Relaxed surfaces of AlV3O9 (C2/c)

Miller indices refer to the conventional cell with roughly a = 14.2 Å, b = 7.0 Å, c = 10.1 Å, beta = 125.9°. A slab's termination, or an adsorbate's site, needn't be the most stable one. Unless it was free, the lattice is the bulk crystal's, which may come from another functional.

A (100) slab (4 Al, 36 O and 12 V atoms), relaxed in r2SCAN+U with the first 22 atoms held:
52
Lattice="6.8558 0 0 0 9.8375 0 0 0 25.7742" pbc="T T F"
O 4.568 1.315 9.656
O 2.288 6.233 9.656
O 2.577 3.176 9.991
O 4.279 8.095 9.991
V 6.149 0.782 10.234
V 0.707 5.701 10.234
O 0.243 2.05 10.732
O 6.613 6.968 10.732
O 0.888 4.589 11.453
O 5.968 9.508 11.453
Al 1.714 2.893 11.636
Al 5.142 7.812 11.636
O 2.54 1.197 11.82
O 4.316 6.116 11.82
O 3.185 3.737 12.541
O 3.671 8.656 12.541
V 2.721 0.086 13.039
V 4.134 5.004 13.039
O 0.851 2.611 13.282
O 6.005 7.529 13.282
O 5.715 4.472 13.617
O 1.14 9.391 13.617
O 5.991 5.006 6.13
O 0.65 0.021 6.308
O 6.8 7.437 7.313
Al 0.668 1.402 7.422
O 6.541 2.769 7.373
V 5.777 4.357 7.537
V 0.879 8.676 7.533
O 2.566 8.208 7.735
O 2.353 1.577 7.807
O 4.124 3.592 7.831
O 4.537 6.094 8.114
O 0.2 0.151 8.777
V 3.43 2.408 8.817
V 3.52 7.147 8.834
O 6.841 4.942 8.86
V 0.093 3.56 14.438
O 3.411 5.767 14.41
O 3.628 0.719 14.496
V 0.001 8.3 14.455
O 1.108 4.616 15.157
O 0.698 7.117 15.44
O 5.991 2.497 15.533
O 5.782 9.131 15.467
V 4.305 2.032 15.739
V 2.35 6.353 15.736
Al 4.096 9.308 15.85
O 3.115 7.94 15.893
O 3.369 3.271 15.957
O 4.075 0.85 16.964
O 2.567 5.707 17.145

A (100) slab with H2O added as an adsorbate (4 Al, 2 H, 37 O and 12 V atoms), relaxed in r2SCAN+U with the first 15 atoms held:
55
Lattice="6.8558 0 0 0 9.8375 0 0 0 25.7742" pbc="T T F"
O 5.991 5.006 6.13
O 0.65 0.021 6.308
O 6.8 7.437 7.313
Al 0.668 1.402 7.422
O 6.541 2.769 7.373
V 5.777 4.357 7.537
V 0.879 8.676 7.533
O 2.566 8.208 7.735
O 2.353 1.577 7.807
O 4.124 3.592 7.831
O 4.537 6.094 8.114
O 0.2 0.151 8.777
V 3.43 2.408 8.817
V 3.52 7.147 8.834
O 6.841 4.942 8.86
O 4.649 1.37 9.581
O 2.291 6.257 9.718
O 2.557 3.109 10.024
O 4.337 8.067 9.963
V 6.19 0.817 10.225
V 0.711 5.69 10.24
O 0.224 2.078 10.805
O 6.647 6.978 10.757
O 6.023 9.508 11.393
O 0.919 4.587 11.476
Al 5.174 7.801 11.594
Al 1.723 2.909 11.712
O 2.454 1.148 11.875
O 4.386 6.116 11.883
O 3.302 3.662 12.442
O 3.73 8.692 12.503
V 4.157 4.945 13.044
V 2.827 0.105 13.104
O 6.064 7.639 13.264
O 0.954 2.734 13.397
O 5.684 4.454 13.745
O 1.305 9.346 13.867
O 3.773 0.992 14.285
O 3.233 5.629 14.365
V 0.059 8.306 14.497
V 0.078 3.518 14.586
O 1.014 4.531 15.456
O 0.705 7.045 15.489
O 6.045 2.335 15.598
O 3.148 7.941 15.638
O 5.846 9.082 15.577
V 2.378 6.379 15.693
V 4.354 1.808 15.777
O 3.471 3.078 16.071
Al 4.371 8.845 16.465
O 4.044 0.614 17.023
O 2.843 5.896 17.171
H 3.981 6.814 17.679
O 4.642 7.594 17.804
H 5.514 7.243 18.013

A (100) slab with H2O added as an adsorbate (4 Al, 2 H, 37 O and 12 V atoms), relaxed in r2SCAN+U with the first 15 atoms held:
55
Lattice="6.8558 0 0 0 9.8375 0 0 0 25.7742" pbc="T T F"
O 5.991 5.006 6.13
O 0.65 0.021 6.308
O 6.8 7.437 7.313
Al 0.668 1.402 7.422
O 6.541 2.769 7.373
V 5.777 4.357 7.537
V 0.879 8.676 7.533
O 2.566 8.208 7.735
O 2.353 1.577 7.807
O 4.124 3.592 7.831
O 4.537 6.094 8.114
O 0.2 0.151 8.777
V 3.43 2.408 8.817
V 3.52 7.147 8.834
O 6.841 4.942 8.86
O 4.638 1.355 9.569
O 2.291 6.253 9.718
O 2.577 3.124 10.035
O 4.331 8.053 9.979
V 6.186 0.824 10.215
V 0.706 5.692 10.238
O 6.63 6.977 10.729
O 0.206 2.103 10.778
O 6.032 9.523 11.388
O 0.889 4.586 11.479
Al 5.185 7.81 11.615
Al 1.705 2.914 11.688
O 2.415 1.157 11.849
O 4.38 6.132 11.955
O 3.202 3.733 12.527
O 3.751 8.712 12.506
V 2.845 0.137 13.089
V 4.126 4.974 13.118
O 6.165 7.646 13.215
O 0.909 2.676 13.379
O 5.684 4.364 13.72
O 1.424 9.35 14.009
O 3.816 1.051 14.2
O 3.375 5.701 14.508
V 0.053 8.326 14.519
V 0.067 3.48 14.552
O 1.08 4.571 15.386
H 2.581 8.536 15.437
O 0.714 7.11 15.528
O 5.747 9.092 15.467
O 6.127 2.319 15.579
V 4.402 1.744 15.756
V 2.176 6.04 15.785
O 3.523 3.021 16.047
O 3.118 7.92 15.953
Al 4.521 8.72 16.739
O 4.07 0.591 16.975
O 2.628 5.683 17.238
O 5.205 7.813 17.98
H 4.755 7.169 18.521

A (100) slab with NH3 added as an adsorbate (4 Al, 3 H, 1 N, 36 O and 12 V atoms), relaxed in r2SCAN+U with the first 15 atoms held:
56
Lattice="6.8558 0 0 0 9.8375 0 0 0 25.7742" pbc="T T F"
O 5.991 5.006 6.13
O 0.65 0.021 6.308
O 6.8 7.437 7.313
Al 0.668 1.402 7.422
O 6.541 2.769 7.373
V 5.777 4.357 7.537
V 0.879 8.676 7.533
O 2.566 8.208 7.735
O 2.353 1.577 7.807
O 4.124 3.592 7.831
O 4.537 6.094 8.114
O 0.2 0.151 8.777
V 3.43 2.408 8.817
V 3.52 7.147 8.834
O 6.841 4.942 8.86
O 4.65 1.37 9.584
O 2.293 6.251 9.712
O 2.557 3.111 10.024
O 4.318 8.069 9.979
V 6.195 0.821 10.223
V 0.709 5.692 10.234
O 6.632 6.981 10.717
O 0.23 2.08 10.806
O 6.048 9.506 11.387
O 0.898 4.595 11.478
Al 5.188 7.808 11.597
Al 1.713 2.924 11.714
O 2.479 1.176 11.888
O 4.35 6.16 11.92
O 3.259 3.707 12.453
O 3.816 8.753 12.564
V 2.863 0.149 13.127
V 4.113 4.982 13.072
O 6.167 7.567 13.211
O 0.928 2.743 13.401
O 5.651 4.45 13.733
O 1.351 9.336 13.841
O 3.714 1.083 14.349
O 3.23 5.634 14.423
V 0.082 8.314 14.452
V 0.054 3.551 14.574
O 5.777 9.17 15.35
O 0.979 4.617 15.409
O 6.045 2.39 15.629
O 0.651 7.14 15.6
O 3.146 7.911 15.729
V 4.368 1.821 15.847
V 2.318 6.361 15.757
O 3.478 3.058 16.247
Al 4.43 8.831 16.408
O 4.143 0.575 17.067
O 2.72 5.823 17.202
H 5.929 7.051 17.243
N 5.14 7.526 17.69
H 4.423 6.812 17.872
H 5.472 7.889 18.578

A (100) slab with NH3 added as an adsorbate (4 Al, 3 H, 1 N, 36 O and 12 V atoms), relaxed in r2SCAN+U with the first 15 atoms held:
56
Lattice="6.8558 0 0 0 9.8375 0 0 0 25.7742" pbc="T T F"
O 5.991 5.006 6.13
O 0.65 0.021 6.308
O 6.8 7.437 7.313
Al 0.668 1.402 7.422
O 6.541 2.769 7.373
V 5.777 4.357 7.537
V 0.879 8.676 7.533
O 2.566 8.208 7.735
O 2.353 1.577 7.807
O 4.124 3.592 7.831
O 4.537 6.094 8.114
O 0.2 0.151 8.777
V 3.43 2.408 8.817
V 3.52 7.147 8.834
O 6.841 4.942 8.86
O 4.648 1.368 9.574
O 2.287 6.257 9.717
O 2.568 3.118 10.027
O 4.335 8.056 9.974
V 6.187 0.815 10.219
V 0.705 5.696 10.242
O 0.236 2.073 10.779
O 6.647 6.984 10.772
O 6.009 9.517 11.397
O 0.897 4.585 11.47
Al 5.177 7.802 11.615
Al 1.723 2.915 11.694
O 2.489 1.148 11.868
O 4.39 6.136 11.929
O 3.236 3.707 12.48
O 3.701 8.678 12.51
V 2.826 0.106 13.102
V 4.119 4.972 13.091
O 0.931 2.665 13.342
O 6.07 7.711 13.295
O 5.652 4.39 13.725
O 1.329 9.4 13.916
O 3.847 0.984 14.27
V 0.076 3.485 14.518
O 3.302 5.66 14.453
V 0.057 8.361 14.547
O 1.032 4.485 15.34
O 0.745 7.097 15.468
O 6.11 2.267 15.598
O 5.832 9.151 15.633
V 4.486 1.683 15.737
V 2.407 6.396 15.814
O 3.276 7.885 15.963
O 3.573 2.9 16.119
Al 4.639 8.564 16.816
O 4.18 0.487 17.171
O 2.6 5.683 17.208
H 3.563 0.741 17.862
N 5.105 7.703 18.285
H 4.688 6.815 18.516
H 5.982 7.796 18.77

A (100) slab with NH3 added as an adsorbate (4 Al, 3 H, 1 N, 36 O and 12 V atoms), relaxed in r2SCAN+U with the first 15 atoms held:
56
Lattice="6.8558 0 0 0 9.8375 0 0 0 25.7742" pbc="T T F"
O 5.991 5.006 6.13
O 0.65 0.021 6.308
O 6.8 7.437 7.313
Al 0.668 1.402 7.422
O 6.541 2.769 7.373
V 5.777 4.357 7.537
V 0.879 8.676 7.533
O 2.566 8.208 7.735
O 2.353 1.577 7.807
O 4.124 3.592 7.831
O 4.537 6.094 8.114
O 0.2 0.151 8.777
V 3.43 2.408 8.817
V 3.52 7.147 8.834
O 6.841 4.942 8.86
O 4.651 1.37 9.583
O 2.292 6.251 9.711
O 2.561 3.112 10.026
O 4.314 8.067 9.984
V 6.196 0.822 10.223
V 0.707 5.693 10.233
O 6.624 6.978 10.711
O 0.233 2.081 10.803
O 6.053 9.505 11.385
O 0.893 4.595 11.476
Al 5.188 7.81 11.601
Al 1.713 2.926 11.714
O 2.484 1.181 11.893
O 4.338 6.176 11.946
O 3.248 3.717 12.461
O 3.836 8.771 12.578
V 2.872 0.162 13.136
V 4.109 4.984 13.088
O 6.196 7.563 13.201
O 0.926 2.737 13.4
O 5.652 4.439 13.722
O 1.369 9.335 13.854
O 3.704 1.104 14.363
V 0.088 8.317 14.449
O 3.252 5.617 14.465
V 0.052 3.545 14.571
O 5.763 9.171 15.32
O 0.977 4.614 15.404
O 6.046 2.385 15.63
O 0.641 7.146 15.61
V 2.304 6.351 15.775
O 3.142 7.897 15.754
V 4.373 1.818 15.866
O 3.491 3.054 16.288
Al 4.437 8.821 16.404
O 4.16 0.56 17.077
O 2.671 5.817 17.229
H 6.025 7.11 17.229
N 5.192 7.521 17.663
H 4.512 6.766 17.799
H 5.468 7.87 18.575

A (100) slab (4 Al, 36 O and 12 V atoms), relaxed in r2SCAN+U with the first 15 atoms held:
52
Lattice="6.8558 0 0 0 9.8375 0 0 0 25.7742" pbc="T T F"
O 5.991 5.006 6.13
O 0.65 0.021 6.308
O 6.8 7.437 7.313
Al 0.668 1.402 7.422
O 6.541 2.769 7.373
V 5.777 4.357 7.537
V 0.879 8.676 7.533
O 2.566 8.208 7.735
O 2.353 1.577 7.807
O 4.124 3.592 7.831
O 4.537 6.094 8.114
O 0.2 0.151 8.777
V 3.43 2.408 8.817
V 3.52 7.147 8.834
O 6.841 4.942 8.86
O 4.669 1.386 9.569
O 2.281 6.264 9.708
O 4.323 8.086 9.96
O 2.594 3.103 10.056
V 6.197 0.811 10.227
V 0.703 5.694 10.237
O 0.282 2.038 10.798
O 6.628 6.975 10.751
O 6.005 9.505 11.396
O 0.906 4.583 11.463
Al 5.159 7.792 11.587
Al 1.736 2.93 11.736
O 4.293 6.164 11.855
O 2.601 1.228 11.985
O 3.716 8.691 12.54
O 3.205 3.748 12.568
V 2.809 0.083 13.148
V 4.121 5.04 13.077
O 6.025 7.607 13.253
O 0.877 2.649 13.354
O 5.713 4.502 13.566
O 1.274 9.33 13.778
V 0.061 3.594 14.469
O 3.424 5.757 14.487
V 0.028 8.283 14.482
O 3.718 0.696 14.61
O 1.078 4.618 15.206
O 0.714 7.072 15.446
O 5.839 9.093 15.544
O 5.955 2.559 15.582
V 2.37 6.371 15.807
V 4.302 2.025 15.856
O 3.155 7.937 16.001
Al 4.166 9.29 15.964
O 3.301 3.216 16.061
O 4.14 0.828 17.081
O 2.537 5.694 17.208
